Relaxed surfaces of MnAg3 (P4/mmm)

Miller indices refer to the conventional cell with roughly a = 2.9 Å, c = 8.0 Å. A slab's termination, or an adsorbate's site, needn't be the most stable one. Unless it was free, the lattice is the bulk crystal's, which may come from another functional.

A (001) slab (12 Ag and 4 Mn atoms), relaxed in r2SCAN with the first 8 atoms held:
16
Lattice="4.101 0 0 0 4.101 0 0 0 28.4039" pbc="T T F"
Ag 2.05 0 11.099
Ag 0 2.05 11.099
Ag 0 0 13.168
Ag 2.05 2.05 13.168
Ag 2.05 0 15.236
Ag 0 2.05 15.236
Mn 0 0 17.186
Mn 2.05 2.05 17.186
Ag 2.05 0 7.216
Ag 0 2.05 7.216
Mn 0 0 9.141
Mn 2.05 2.05 9.141
Ag 2.05 0 19.154
Ag 0 2.05 19.154
Ag 0 0 21.197
Ag 2.05 2.05 21.197

A (102) slab (30 Ag and 10 Mn atoms), relaxed in r2SCAN:
40
Lattice="5.7996 0 0 2.8998 9.9105 0 0 0 23.8756" pbc="T T F"
Ag 2.9 1.547 7.241
Ag 5.8 1.547 7.241
Ag 4.35 8.939 7.218
Ag 7.25 8.939 7.218
Ag 1.45 4.084 7.271
Ag 4.35 4.084 7.271
Mn 2.9 6.502 7.258
Mn 5.8 6.502 7.258
Ag 1.45 2.396 9.608
Ag 4.35 2.396 9.608
Mn 2.9 4.831 9.579
Mn 5.8 4.831 9.579
Ag 4.35 7.24 9.585
Ag 7.25 7.24 9.585
Ag 2.9 9.766 9.59
Ag 5.8 9.766 9.59
Ag 1.45 0.704 11.949
Ag 4.35 0.704 11.949
Mn 2.9 3.123 11.938
Mn 5.8 3.123 11.938
Ag 4.35 5.541 11.927
Ag 7.25 5.541 11.927
Ag 2.9 8.078 11.938
Ag 5.8 8.078 11.938
Mn 2.9 1.415 14.296
Mn 5.8 1.415 14.296
Ag 1.45 3.849 14.267
Ag 4.35 3.849 14.267
Ag 2.9 6.389 14.285
Ag 5.8 6.389 14.285
Ag 4.35 8.916 14.29
Ag 7.25 8.916 14.29
Ag 1.45 2.161 16.605
Ag 4.35 2.161 16.605
Ag 2.9 4.698 16.634
Ag 5.8 4.698 16.634
Mn 2.9 9.654 16.618
Mn 5.8 9.654 16.618
Ag 4.35 7.216 16.657
Ag 7.25 7.216 16.657

A (110) slab (30 Ag and 10 Mn atoms), relaxed in r2SCAN:
40
Lattice="4.101 0 0 0 16.0726 0 0 0 22.6019" pbc="T T F"
Mn 2.05 0 7.243
Ag 0 1.958 7.242
Ag 2.05 4.018 7.23
Ag 0 6.079 7.242
Mn 2.05 8.036 7.243
Ag 0 9.994 7.242
Ag 2.05 12.054 7.23
Ag 0 14.115 7.242
Mn 0 0 9.216
Mn 0 8.036 9.216
Ag 2.05 1.958 9.253
Ag 0 4.018 9.252
Ag 2.05 6.079 9.253
Ag 2.05 9.994 9.253
Ag 0 12.054 9.252
Ag 2.05 14.115 9.253
Mn 2.05 0 11.301
Ag 0 1.946 11.301
Ag 2.05 4.018 11.301
Ag 0 6.09 11.301
Mn 2.05 8.036 11.301
Ag 0 9.982 11.301
Ag 2.05 12.054 11.301
Ag 0 14.127 11.301
Ag 2.05 1.958 13.349
Ag 0 4.018 13.35
Ag 2.05 6.079 13.349
Ag 2.05 9.994 13.349
Ag 0 12.054 13.35
Ag 2.05 14.115 13.349
Mn 0 0 13.386
Mn 0 8.036 13.386
Mn 2.05 0 15.359
Ag 0 1.958 15.36
Ag 2.05 4.018 15.372
Ag 0 6.079 15.36
Mn 2.05 8.036 15.359
Ag 0 9.994 15.36
Ag 2.05 12.054 15.372
Ag 0 14.115 15.36

A (103) slab (72 Ag and 24 Mn atoms), relaxed in r2SCAN:
96
Lattice="5.7996 0 0 0 23.6865 0 0 0 26.2061" pbc="T T F"
Ag 0 0.684 7.312
Ag 2.9 0.684 7.312
Ag 1.45 3.113 7.771
Ag 4.35 3.113 7.771
Ag 1.45 14.945 7.856
Ag 4.35 14.945 7.856
Mn 0 5.447 8.239
Mn 2.9 5.447 8.239
Mn 0 17.298 8.2
Mn 2.9 17.298 8.2
Ag 1.45 19.667 8.593
Ag 4.35 19.667 8.593
Ag 1.45 7.825 8.653
Ag 4.35 7.825 8.653
Ag 0 10.279 9.146
Ag 2.9 10.279 9.146
Ag 0 22.118 9.065
Ag 2.9 22.118 9.065
Ag 1.45 12.733 9.645
Ag 4.35 12.733 9.645
Ag 1.45 0.916 9.736
Ag 4.35 0.916 9.736
Mn 0 3.325 10.196
Mn 2.9 3.325 10.196
Mn 0 15.131 10.194
Mn 2.9 15.131 10.194
Ag 1.45 17.52 10.621
Ag 4.35 17.52 10.621
Ag 1.45 5.688 10.662
Ag 4.35 5.688 10.662
Ag 0 8.165 11.133
Ag 2.9 8.165 11.133
Ag 0 20.015 11.072
Ag 2.9 20.015 11.072
Ag 1.45 10.662 11.637
Ag 4.35 10.662 11.637
Ag 1.45 22.491 11.62
Ag 4.35 22.491 11.62
Mn 0 13.033 12.122
Mn 2.9 13.033 12.122
Mn 0 1.197 12.154
Mn 2.9 1.197 12.154
Ag 1.45 3.571 12.643
Ag 4.35 3.571 12.643
Ag 1.45 15.399 12.605
Ag 4.35 15.399 12.605
Ag 0 6.048 13.127
Ag 2.9 6.048 13.127
Ag 0 17.894 13.079
Ag 2.9 17.894 13.079
Ag 1.45 8.543 13.601
Ag 4.35 8.543 13.601
Ag 1.45 20.372 13.564
Ag 4.35 20.372 13.564
Mn 0 10.909 14.084
Mn 2.9 10.909 14.084
Mn 0 22.746 14.052
Mn 2.9 22.746 14.052
Ag 1.45 1.451 14.586
Ag 4.35 1.451 14.586
Ag 1.45 13.281 14.569
Ag 4.35 13.281 14.569
Ag 0 3.927 15.135
Ag 2.9 3.927 15.135
Ag 0 15.777 15.073
Ag 2.9 15.777 15.073
Ag 1.45 18.254 15.544
Ag 4.35 18.254 15.544
Ag 1.45 6.422 15.585
Ag 4.35 6.422 15.585
Mn 0 8.811 16.012
Mn 2.9 8.811 16.012
Mn 0 20.617 16.01
Mn 2.9 20.617 16.01
Ag 1.45 23.026 16.47
Ag 4.35 23.026 16.47
Ag 1.45 11.21 16.562
Ag 4.35 11.21 16.562
Ag 0 1.824 17.142
Ag 2.9 1.824 17.142
Ag 0 13.663 17.06
Ag 2.9 13.663 17.06
Ag 1.45 4.276 17.613
Ag 4.35 4.276 17.613
Ag 1.45 16.117 17.553
Ag 4.35 16.117 17.553
Mn 0 6.645 18.006
Mn 2.9 6.645 18.006
Mn 0 18.495 17.967
Mn 2.9 18.495 17.967
Ag 1.45 8.997 18.35
Ag 4.35 8.997 18.35
Ag 1.45 20.829 18.435
Ag 4.35 20.829 18.435
Ag 0 23.259 18.894
Ag 2.9 23.259 18.894
